Relaxed structures from a DFT study of Se on C's site in SiC (P63mc)

They can include metastable forms and reference structures, such as a clean host or a free molecule. Learned potentials proposed many of the starting structures, and made any amorphous part.

A periodic cell (C199SeSi200), relaxed in r2SCAN:
400
Lattice="15.3893 0 0 -7.6947 13.3275 0 0 0 20.1545" pbc="T T T"
Si 6.155 0 -0.002
Si 9.233 0 -0.001
Si 7.694 2.667 -0.001
Si 6.157 5.331 -0.001
Si 9.232 5.332 0
Si -4.618 7.997 0
Si 4.618 7.997 -0.001
Si 7.695 7.997 0
Si -6.156 10.661 -0.001
Si -3.079 10.662 -0.001
Si -0.001 10.662 -0.001
Si 3.078 10.662 -0.001
Si 6.156 10.661 -0.001
C 6.156 0 1.887
C 9.233 0 1.887
C 1.54 2.665 1.881
C 4.619 2.667 1.883
C 7.694 2.667 1.888
C 10.769 2.667 1.885
C 13.848 2.665 1.882
C -0.001 5.333 1.882
C 3.08 5.333 1.883
C 6.156 5.332 1.889
C 9.233 5.332 1.89
C 12.309 5.333 1.885
C -4.618 7.997 1.89
C -1.542 7.999 1.885
C 1.54 7.999 1.883
C 4.618 7.997 1.888
C 7.694 7.997 1.89
C -6.156 10.661 1.889
C -3.079 10.662 1.888
C 0 10.662 1.887
C 3.078 10.662 1.888
C 6.156 10.661 1.888
C -4.617 13.325 1.883
C 4.615 13.325 1.883
C 7.694 13.325 1.883
Si 0 1.774 2.503
Si 3.084 1.773 2.504
Si 6.157 1.777 2.516
Si 9.231 1.777 2.516
Si 12.305 1.774 2.504
Si -1.542 4.444 2.504
Si 1.541 4.444 2.503
Si 4.618 4.442 2.516
Si 7.694 4.443 2.52
Si 10.77 4.443 2.516
Si -3.079 7.11 2.516
Si 0 7.116 2.504
Si 3.079 7.11 2.514
Si 6.156 7.108 2.52
Si 9.232 7.109 2.52
Si -4.617 9.774 2.52
Si -1.54 9.776 2.516
Si 1.539 9.775 2.515
Si 4.617 9.773 2.518
Si 7.695 9.774 2.52
Si -6.155 12.438 2.516
Si -3.077 12.438 2.516
Si 0 12.439 2.515
Si 3.076 12.438 2.515
Si 6.154 12.438 2.514
C -0.001 1.775 4.398
C 3.091 1.77 4.394
C 6.158 1.776 4.41
C 9.23 1.776 4.412
C 12.298 1.77 4.396
C -1.542 4.444 4.401
C 1.54 4.445 4.398
C 4.617 4.442 4.412
C 7.694 4.443 4.415
C 10.771 4.443 4.414
C -3.078 7.109 4.414
C -0.001 7.124 4.396
C 3.077 7.111 4.409
C 6.155 7.108 4.416
C 9.233 7.108 4.416
C -4.617 9.774 4.415
C -1.54 9.777 4.412
C 1.539 9.776 4.411
C 4.616 9.774 4.414
C 7.695 9.774 4.416
C -6.156 12.439 4.412
C -3.076 12.438 4.41
C 0.002 12.438 4.409
C 3.075 12.438 4.411
C 6.152 12.438 4.409
Si 9.231 -0.001 5.035
Si 1.559 2.654 4.989
Si 4.622 2.664 5.034
Si 7.692 2.665 5.038
Si 10.765 2.664 5.032
Si 13.831 2.654 4.987
Si 3.08 5.335 5.028
Si 6.155 5.33 5.041
Si 9.231 5.332 5.039
Si 12.308 5.333 5.032
Si 0.001 5.353 4.987
Si -4.619 7.999 5.039
Si -1.541 8.004 5.032
Si 1.541 8.003 5.03
Si 4.617 7.997 5.037
Si 7.694 7.997 5.04
Si -6.155 10.663 5.041
Si -3.079 10.665 5.038
Si 0 10.664 5.035
Si 3.077 10.662 5.035
Si 6.155 10.661 5.037
Si -4.613 13.324 5.034
Si -1.536 13.326 5.032
Si 4.612 13.322 5.03
Si 7.692 13.324 5.028
C 3.082 0.001 6.92
C 9.232 -0.001 6.924
C 15.384 -0.001 6.918
C 1.559 2.654 6.875
C 4.618 2.662 6.92
C 7.692 2.663 6.925
C 10.767 2.663 6.923
C 13.825 2.653 6.881
C -3.079 5.331 6.931
C 3.076 5.336 6.918
C 6.154 5.329 6.93
C 9.232 5.331 6.928
C -0.002 5.359 6.881
C -4.618 7.998 6.928
C -1.54 8.002 6.923
C 1.537 8.002 6.922
C 4.616 7.997 6.927
C 7.694 7.997 6.929
C -6.155 10.665 6.93
C -3.077 10.665 6.925
C 0 10.664 6.924
C 3.076 10.663 6.924
C 6.154 10.663 6.927
C -1.533 13.324 6.914
C 4.611 13.326 6.922
Si -0.002 3.555 7.262
Si 13.843 0.876 7.546
Si 12.297 3.554 7.547
Si -1.546 6.233 7.547
Si 1.546 6.232 7.546
Si 1.54 0.875 7.551
Si 4.628 0.882 7.557
Si 7.693 0.887 7.559
Si 10.766 0.885 7.556
Si 6.154 3.549 7.573
Si 3.09 3.559 7.551
Si 9.224 3.554 7.558
Si 4.618 6.22 7.56
Si 7.691 6.22 7.562
Si 10.766 6.224 7.56
Si -3.082 8.894 7.558
Si -0.001 8.893 7.556
Si 3.08 8.889 7.556
Si 6.156 8.885 7.559
Si 9.232 8.888 7.562
Si 4.614 11.547 7.556
Si 7.695 11.549 7.56
Si -4.614 11.554 7.573
Si -1.539 11.553 7.559
Si 1.538 11.551 7.558
C 1.534 0.817 9.425
C 4.658 0.865 9.434
C 3.137 3.594 9.425
C 7.701 0.887 9.454
C 10.764 0.884 9.455
C 13.818 0.851 9.452
Se 0.092 3.501 9.504
C 6.161 3.545 9.463
C 9.216 3.557 9.453
C 12.257 3.556 9.451
C 4.618 6.225 9.454
C 7.691 6.221 9.455
C 10.767 6.223 9.455
C -1.568 6.266 9.451
C 1.555 6.266 9.452
C -3.089 8.899 9.453
C -0.001 8.895 9.455
C 3.086 8.897 9.452
C 6.155 8.885 9.454
C 9.23 8.888 9.455
C -1.535 11.546 9.454
C 4.611 11.537 9.452
C 7.69 11.547 9.454
C -4.606 11.551 9.463
C 1.539 11.55 9.454
Si 3.11 0.031 10.116
Si 4.606 2.622 10.116
Si 7.684 2.664 10.081
Si 10.721 2.659 10.084
Si 3.089 5.332 10.083
Si 6.154 5.32 10.079
Si 9.224 5.332 10.079
Si 12.295 5.34 10.087
Si -1.559 8.044 10.084
Si 1.553 8.039 10.084
Si 4.622 7.997 10.08
Si 7.693 7.997 10.079
Si 10.766 8.004 10.079
Si -6.147 10.67 10.079
Si -3.082 10.672 10.081
Si -0.002 10.67 10.082
Si 3.076 10.663 10.08
Si 6.158 10.658 10.08
Si -1.527 13.321 10.077
Si 1.531 13.325 10.082
Si 4.588 13.294 10.084
Si 7.699 13.317 10.083
Si 13.589 2.523 10.185
Si -0.007 5.628 10.184
Si 2.107 2.338 10.325
C 0.002 0.001 11.97
C 4.666 2.681 12.001
C 7.703 2.663 11.97
C 10.763 2.662 11.972
C 13.815 2.651 12.009
C 3.078 5.329 11.97
C 6.157 5.337 11.968
C 9.231 5.331 11.968
C 12.307 5.333 11.969
C -0.005 5.369 12.009
C -4.618 7.999 11.968
C -1.541 8.007 11.972
C 1.542 8.007 11.974
C 4.616 7.998 11.968
C 7.693 7.997 11.967
C -3.071 10.656 11.97
C 0.002 10.664 11.971
C 3.078 10.662 11.969
C 6.154 10.662 11.968
C 9.23 10.658 11.968
C -4.606 13.277 12.001
C -1.537 13.326 11.972
C 1.539 13.325 11.971
C 4.609 13.32 11.974
C 1.522 2.675 12.052
Si 3.113 1.757 12.546
Si -0.001 1.775 12.615
Si 6.17 1.781 12.613
Si 9.227 1.774 12.603
Si 12.278 1.759 12.632
Si -1.548 4.448 12.609
Si 1.54 4.444 12.615
Si 4.631 4.439 12.608
Si 7.689 4.439 12.598
Si 10.763 4.442 12.601
Si -3.082 7.116 12.601
Si -0.001 7.146 12.632
Si 3.08 7.109 12.601
Si 6.157 7.108 12.595
Si 9.232 7.109 12.597
Si -4.616 9.78 12.598
Si -1.54 9.781 12.603
Si 1.54 9.781 12.605
Si 4.617 9.773 12.6
Si 7.695 9.773 12.595
Si -6.145 12.428 12.608
Si -3.074 12.425 12.613
Si -0.002 12.44 12.601
Si 3.072 12.434 12.605
Si 6.156 12.437 12.601
C -0.005 1.773 14.504
C 3.091 1.769 14.489
C 6.163 1.771 14.506
C 9.233 1.776 14.498
C 12.302 1.773 14.513
C -1.539 4.443 14.497
C 1.54 4.449 14.504
C 4.616 4.445 14.502
C 7.694 4.441 14.495
C 10.772 4.442 14.496
C -3.078 7.109 14.496
C -0.001 7.119 14.513
C 3.077 7.11 14.496
C 6.156 7.108 14.493
C 9.233 7.108 14.493
C -4.616 9.775 14.495
C -1.538 9.775 14.498
C 1.54 9.776 14.499
C 4.617 9.774 14.495
C 7.694 9.773 14.493
C -6.158 12.439 14.502
C -3.069 12.435 14.506
C 0.003 12.438 14.498
C 3.077 12.438 14.499
C 6.154 12.439 14.496
Si 3.083 0.005 15.114
Si 9.232 -0.001 15.12
Si 1.552 2.658 15.106
Si 4.615 2.659 15.114
Si 7.693 2.664 15.121
Si 10.766 2.665 15.125
Si 13.85 2.662 15.122
Si -3.08 5.332 15.119
Si 0.003 5.333 15.122
Si 3.08 5.333 15.122
Si 6.154 5.331 15.117
Si 9.23 5.332 15.116
Si -4.619 7.999 15.116
Si -1.542 8.003 15.125
Si 1.543 8.001 15.125
Si 4.618 7.997 15.116
Si 7.694 7.997 15.115
Si -6.156 10.664 15.117
Si -3.077 10.664 15.121
Si 0 10.664 15.12
Si 3.079 10.662 15.12
Si 6.156 10.661 15.116
Si -1.536 13.326 15.125
Si 4.615 13.321 15.125
Si 7.694 13.325 15.122
C 6.158 -0.001 17.013
C 9.234 0 17.009
C -1.541 2.666 17.009
C 1.54 2.665 17.002
C 4.619 2.666 17.008
C 7.696 2.666 17.01
C 10.77 2.667 17.011
C -3.079 5.332 17.006
C -0.001 5.332 17.009
C 3.079 5.333 17.01
C 6.157 5.332 17.007
C 9.233 5.332 17.006
C -4.618 7.997 17.006
C -1.541 7.998 17.011
C 1.54 7.998 17.011
C 4.618 7.997 17.006
C 7.695 7.996 17.006
C -6.156 10.661 17.007
C -3.078 10.661 17.01
C 0 10.662 17.009
C 3.078 10.662 17.008
C 6.156 10.661 17.006
C -4.616 13.325 17.008
C 4.616 13.326 17.011
C 7.694 13.326 17.01
Si 1.541 0.888 17.633
Si 4.617 0.889 17.635
Si 7.694 0.889 17.638
Si 10.772 0.888 17.637
Si 13.851 0.887 17.636
Si 0.003 3.552 17.632
Si 3.079 3.553 17.633
Si 6.155 3.554 17.636
Si 9.231 3.556 17.638
Si 12.31 3.555 17.636
Si -1.54 6.22 17.636
Si 1.54 6.22 17.636
Si 4.618 6.22 17.636
Si 7.694 6.22 17.636
Si 10.771 6.221 17.635
Si -3.08 8.886 17.638
Si 0 8.886 17.637
Si 3.08 8.885 17.637
Si 6.156 8.885 17.635
Si 9.233 8.885 17.636
Si 4.618 11.549 17.637
Si 7.695 11.549 17.636
Si -4.617 11.551 17.636
Si -1.54 11.55 17.638
Si 1.539 11.551 17.637
C 1.539 0.888 19.529
C 4.617 0.888 19.531
C 7.695 0.889 19.533
C 10.772 0.889 19.532
C 13.85 0.888 19.531
C 0 3.554 19.528
C 3.079 3.555 19.529
C 6.157 3.556 19.531
C 9.233 3.556 19.532
C 12.31 3.555 19.531
C -1.541 6.22 19.531
C 1.539 6.22 19.531
C 4.618 6.221 19.531
C 7.695 6.22 19.532
C 10.771 6.22 19.531
C -3.08 8.885 19.532
C -0.001 8.885 19.532
C 3.079 8.885 19.531
C 6.156 8.885 19.531
C 9.233 8.884 19.532
C -4.617 11.549 19.531
C -1.539 11.55 19.533
C 4.617 11.549 19.531
C 7.695 11.549 19.531
C 1.539 11.55 19.532
Si 12.311 -0.001 20.15
Si -1.54 2.666 20.147
Si 1.54 2.665 20.147
Si 4.618 2.666 20.149
Si 0 5.332 20.147
Si 3.08 5.331 20.149
Si 1.54 7.998 20.15
Si -7.694 13.326 20.149
Si -4.617 13.326 20.149
Si 10.77 2.667 20.151
Si -3.08 5.332 20.15
Si -1.541 7.998 20.151
